Relaxed structures: Im-3m Li(110) on P63/mmc Pt2B(10-10)

18 cells of Li(110) on 5 of Pt2B(10-10), with [001] along [0001]; the film is strained by −0.8% and −0.9% in the plane and +0.6% along its normal. The learned potential PET-MAD placed the film on the substrate, for up to three pairs of terminations. DFT then relaxed up to 6 Å on each side of the interface, with the rest of the substrate held and the rest of the film rigid, and the same atoms of each slab alone.

The interface (B50Li90Pt100), relaxed in r2SCAN+rVV10:
240
Lattice="0 10.3259 0 -14.6164 0 0 0 0 35.84" pbc="T T F"
B -13.151 2.556 6.635
B -10.228 2.556 6.635
B -7.305 2.556 6.635
B -4.382 2.556 6.635
B -1.458 2.556 6.635
Pt -14.612 1.164 6.966
Pt -11.688 1.164 6.966
Pt -8.765 1.164 6.966
Pt -5.842 1.164 6.966
Pt -2.919 1.164 6.966
Pt -14.614 3.948 6.969
Pt -11.691 3.948 6.969
Pt -8.768 3.948 6.969
Pt -5.844 3.948 6.969
Pt -2.921 3.948 6.969
B -11.695 7.716 7.042
B -8.772 7.716 7.042
B -5.848 7.716 7.042
B -2.925 7.716 7.042
B -0.002 7.716 7.042
Pt -13.155 6.334 7.475
Pt -10.232 6.334 7.475
Pt -7.309 6.334 7.475
Pt -4.386 6.334 7.475
Pt -1.462 6.334 7.475
Pt -13.16 9.106 7.466
Pt -10.237 9.106 7.466
Pt -7.313 9.106 7.466
Pt -4.39 9.106 7.466
Pt -1.467 9.106 7.466
B -13.159 7.74 9.241
B -10.236 7.74 9.241
B -7.312 7.74 9.241
B -4.389 7.74 9.241
B -1.466 7.74 9.241
Pt -13.152 1.154 9.399
Pt -10.228 1.154 9.399
Pt -7.305 1.154 9.399
Pt -4.382 1.154 9.399
Pt -1.458 1.154 9.399
Pt -13.154 4.005 9.4
Pt -10.231 4.005 9.4
Pt -7.307 4.005 9.4
Pt -4.384 4.005 9.4
Pt -1.461 4.005 9.4
B -14.613 2.578 10.07
B -11.69 2.578 10.07
B -8.766 2.578 10.07
B -5.843 2.578 10.07
B -2.92 2.578 10.07
Pt -11.695 6.382 10.13
Pt -8.771 6.382 10.13
Pt -5.848 6.382 10.13
Pt -2.925 6.382 10.13
Pt -0.001 6.382 10.13
Pt -11.698 9.107 10.128
Pt -8.775 9.107 10.128
Pt -5.852 9.107 10.128
Pt -2.928 9.107 10.128
Pt -0.005 9.107 10.128
Pt -11.693 1.195 11.832
Pt -8.77 1.195 11.832
Pt -5.846 1.195 11.832
Pt -2.923 1.195 11.832
Pt 0 1.195 11.832
Pt -11.693 3.968 11.832
Pt -8.77 3.968 11.832
Pt -5.846 3.968 11.832
Pt -2.923 3.968 11.832
Pt 0 3.968 11.832
B -11.693 7.744 11.832
B -8.77 7.744 11.832
B -5.846 7.744 11.832
B -2.923 7.744 11.832
B 0 7.744 11.832
B -13.155 2.581 12.676
B -10.231 2.581 12.676
B -7.308 2.581 12.676
B -4.385 2.581 12.676
B -1.462 2.581 12.676
Pt -13.155 6.358 12.676
Pt -10.231 6.358 12.676
Pt -7.308 6.358 12.676
Pt -4.385 6.358 12.676
Pt -1.462 6.358 12.676
Pt -13.155 9.131 12.676
Pt -10.231 9.131 12.676
Pt -7.308 9.131 12.676
Pt -4.385 9.131 12.676
Pt -1.462 9.131 12.676
Pt -13.17 1.205 14.346
Pt -10.231 1.204 14.338
Pt -7.294 1.206 14.347
Pt -4.396 1.168 14.31
Pt -1.452 1.168 14.309
Pt -13.17 3.961 14.332
Pt -7.296 3.963 14.328
Pt -10.234 3.95 14.371
Pt -4.333 3.954 14.377
Pt -1.513 3.954 14.379
B -13.124 7.72 14.358
B -10.233 7.73 14.367
B -7.342 7.721 14.358
B -4.377 7.754 14.369
B -1.471 7.754 14.369
B -2.924 2.561 15.133
Pt -5.888 9.12 15.149
B -11.647 2.586 15.211
B -8.818 2.589 15.211
B -5.756 2.568 15.185
B -0.092 2.567 15.188
Pt -11.684 6.339 15.218
Pt -8.781 6.34 15.218
Pt -2.924 6.345 15.152
Pt -5.842 6.354 15.176
Pt -0.007 6.353 15.175
Pt -14.577 9.119 15.151
Pt -11.687 9.107 15.203
Pt -8.779 9.107 15.204
Pt -2.924 9.12 15.233
B -13.197 2.578 16.245
B -7.266 2.571 16.244
Pt -2.924 1.282 16.782
Pt -5.717 3.982 16.902
Pt -0.136 3.979 16.912
B -5.852 7.689 16.929
B 0 7.688 16.928
Pt -11.734 1.121 17
Pt -8.729 1.121 17.001
Pt -5.693 1.172 17.042
Pt -0.153 1.169 17.035
B -11.701 7.666 16.997
B -8.769 7.667 16.999
Pt -11.687 3.931 17.1
Pt -8.774 3.931 17.096
B -2.925 7.773 17.058
B -10.231 2.478 17.232
Pt -4.492 9.155 17.626
Pt -1.361 9.154 17.625
Pt -13.192 6.263 17.664
Pt -7.277 6.264 17.665
Pt -4.361 6.298 17.67
Pt -1.488 6.296 17.672
Pt -13.155 9.136 17.675
Pt -10.236 9.106 17.672
Pt -7.315 9.135 17.674
B -4.46 2.599 17.794
B -1.397 2.589 17.787
Pt -10.235 6.253 17.765
Pt -2.926 3.819 18.244
Li -13.254 2.532 18.679
Li -7.214 2.538 18.681
Li -2.943 1.111 19.258
Li -11.657 0.215 19.426
Li -8.83 0.226 19.421
Li -10.237 3.117 19.361
Li -5.416 4.58 19.362
Li -0.445 4.57 19.378
Li -5.825 7.569 19.406
Li -0.028 7.575 19.4
Li -11.703 7.781 19.376
Li -8.769 7.794 19.38
Li -5.759 0.128 19.482
Li -0.117 0.134 19.479
Li -2.931 8.497 19.518
Li -12.021 5.124 19.554
Li -8.459 5.138 19.56
Li -2.925 5.949 19.77
Li -2.978 3.46 20.899
Li -5.371 1.998 21.977
Li -0.624 1.974 21.984
Li -12.746 3.53 21.998
Li -7.896 3.495 21.996
Li -10.289 5.404 22.015
Li -10.296 8.83 21.997
Li -12.865 0.13 22.106
Li -7.768 0.172 22.12
Li -3.016 0.171 22.117
Li -10.338 1.821 22.069
Li -12.862 7.035 22.108
Li -7.745 7.048 22.133
Li -5.337 8.832 22.095
Li -0.719 8.799 22.076
Li -5.366 5.341 22.151
Li -0.685 5.375 22.16
Li -3.058 7.106 22.336
Li -10.329 0.18 24.553
Li -5.457 0.18 24.553
Li -0.585 0.18 24.553
Li -12.765 1.901 24.553
Li -7.893 1.901 24.553
Li -3.021 1.901 24.553
Li -10.329 3.622 24.553
Li -5.457 3.622 24.553
Li -0.585 3.622 24.553
Li -12.765 5.343 24.553
Li -7.893 5.343 24.553
Li -3.021 5.343 24.553
Li -10.329 7.064 24.553
Li -5.457 7.064 24.553
Li -0.585 7.064 24.553
Li -12.765 8.785 24.553
Li -7.893 8.785 24.553
Li -3.021 8.785 24.553
Li -12.768 0.184 26.979
Li -7.896 0.184 26.979
Li -3.024 0.184 26.979
Li -10.332 1.905 26.979
Li -5.46 1.905 26.979
Li -0.587 1.905 26.979
Li -12.768 3.626 26.979
Li -7.896 3.626 26.979
Li -3.024 3.626 26.979
Li -10.332 5.347 26.979
Li -5.46 5.347 26.979
Li -0.587 5.347 26.979
Li -12.768 7.068 26.979
Li -7.896 7.068 26.979
Li -3.024 7.068 26.979
Li -10.332 8.789 26.979
Li -5.46 8.789 26.979
Li -0.587 8.789 26.979
Li -10.34 0.186 29.35
Li -5.468 0.186 29.35
Li -0.596 0.186 29.35
Li -12.776 1.907 29.35
Li -7.904 1.907 29.35
Li -3.032 1.907 29.35
Li -10.34 3.628 29.35
Li -5.468 3.628 29.35
Li -0.596 3.628 29.35
Li -12.776 5.349 29.35
Li -7.904 5.349 29.35
Li -3.032 5.349 29.35
Li -10.34 7.07 29.35
Li -5.468 7.07 29.35
Li -0.596 7.07 29.35
Li -12.776 8.791 29.35
Li -7.904 8.791 29.35
Li -3.032 8.791 29.35

The strained slab of Im-3m Li(110) alone (Li90), relaxed in r2SCAN+rVV10:
90
Lattice="0 10.3259 0 -14.6164 0 0 0 0 23.04" pbc="T T F"
Li -5.58 0.18 6.712
Li -0.695 0.179 6.735
Li -12.88 1.909 6.736
Li -8.018 1.902 6.728
Li -3.138 1.894 6.749
Li -5.573 3.618 6.74
Li -0.707 3.615 6.734
Li -12.882 5.338 6.74
Li -3.141 5.338 6.742
Li -8 5.353 6.72
Li -5.557 7.071 6.738
Li -0.705 7.057 6.739
Li -12.886 8.779 6.738
Li -8.02 8.789 6.727
Li -3.131 8.793 6.747
Li -10.454 0.18 6.75
Li -10.44 3.628 6.756
Li -10.45 7.062 6.759
Li -12.818 0.17 9.109
Li -7.951 0.178 9.104
Li -3.074 0.172 9.121
Li -10.386 1.896 9.121
Li -5.513 1.889 9.109
Li -0.64 1.893 9.112
Li -12.82 3.617 9.115
Li -7.952 3.628 9.102
Li -3.08 3.619 9.119
Li -10.377 5.324 9.123
Li -5.515 5.341 9.112
Li -0.637 5.336 9.111
Li -12.817 7.058 9.113
Li -7.951 7.061 9.108
Li -3.077 7.061 9.116
Li -10.381 8.781 9.122
Li -5.517 8.793 9.117
Li -0.645 8.779 9.115
Li -10.343 0.17 11.531
Li -5.471 0.17 11.531
Li -0.599 0.17 11.531
Li -12.779 1.891 11.531
Li -7.907 1.891 11.531
Li -3.035 1.891 11.531
Li -10.343 3.612 11.531
Li -5.471 3.612 11.531
Li -0.599 3.612 11.531
Li -12.779 5.333 11.531
Li -7.907 5.333 11.531
Li -3.035 5.333 11.531
Li -10.343 7.054 11.531
Li -5.471 7.054 11.531
Li -0.599 7.054 11.531
Li -12.779 8.775 11.531
Li -7.907 8.775 11.531
Li -3.035 8.775 11.531
Li -12.782 0.174 13.957
Li -7.91 0.174 13.957
Li -3.037 0.174 13.957
Li -10.345 1.895 13.957
Li -5.473 1.895 13.957
Li -0.601 1.895 13.957
Li -12.782 3.616 13.957
Li -7.91 3.616 13.957
Li -3.037 3.616 13.957
Li -10.345 5.337 13.957
Li -5.473 5.337 13.957
Li -0.601 5.337 13.957
Li -12.782 7.058 13.957
Li -7.91 7.058 13.957
Li -3.037 7.058 13.957
Li -10.345 8.779 13.957
Li -5.473 8.779 13.957
Li -0.601 8.779 13.957
Li -10.354 0.176 16.328
Li -5.482 0.176 16.328
Li -0.609 0.176 16.328
Li -12.79 1.897 16.328
Li -7.918 1.897 16.328
Li -3.046 1.897 16.328
Li -10.354 3.618 16.328
Li -5.482 3.618 16.328
Li -0.609 3.618 16.328
Li -12.79 5.339 16.328
Li -7.918 5.339 16.328
Li -3.046 5.339 16.328
Li -10.354 7.06 16.328
Li -5.482 7.06 16.328
Li -0.609 7.06 16.328
Li -12.79 8.781 16.328
Li -7.918 8.781 16.328
Li -3.046 8.781 16.328
